Relaxed structures from a DFT study of a free-standing 0.44 nm diameter [10-10] nanowire of MoP (P-6m2); 6 atoms per repeat

They can include metastable forms, forms that only their symmetry keeps from distorting, and reference structures, such as a clean host or a free molecule. Many lattices were held, and may come from another functional.

A wire (3 Mo and 3 P atoms), relaxed in PBEsol:
6
Lattice="5.6048 0 0 0 14.8 0 0 -7.4 12.8172" pbc="T F F"
Mo 2.458 3.337 5.059
P 3.982 5.143 5.513
Mo 0.133 3.621 6.114
P 3.983 2.002 6.357
Mo 2.8 3.909 7.189
P 0.656 4.188 8.218

A wire (3 Mo and 3 P atoms), relaxed in r2SCAN:
6
Lattice="5.6048 0 0 0 14.8 0 0 -7.4 12.8172" pbc="T F F"
Mo 2.477 3.335 5.053
P 3.976 5.166 5.506
Mo 0.118 3.623 6.119
P 3.977 1.979 6.362
Mo 2.803 3.909 7.19
P 0.661 4.188 8.221

A wire (3 Mo and 3 P atoms, net moment 1 μB), relaxed in r2SCAN:
6
Lattice="5.6048 0 0 0 14.8 0 0 -7.4 12.8172" pbc="T F F"
Mo 2.483 3.337 5.06
P 3.973 5.183 5.502
Mo 0.112 3.622 6.116
P 3.974 1.962 6.368
Mo 2.805 3.908 7.186
P 0.666 4.187 8.219
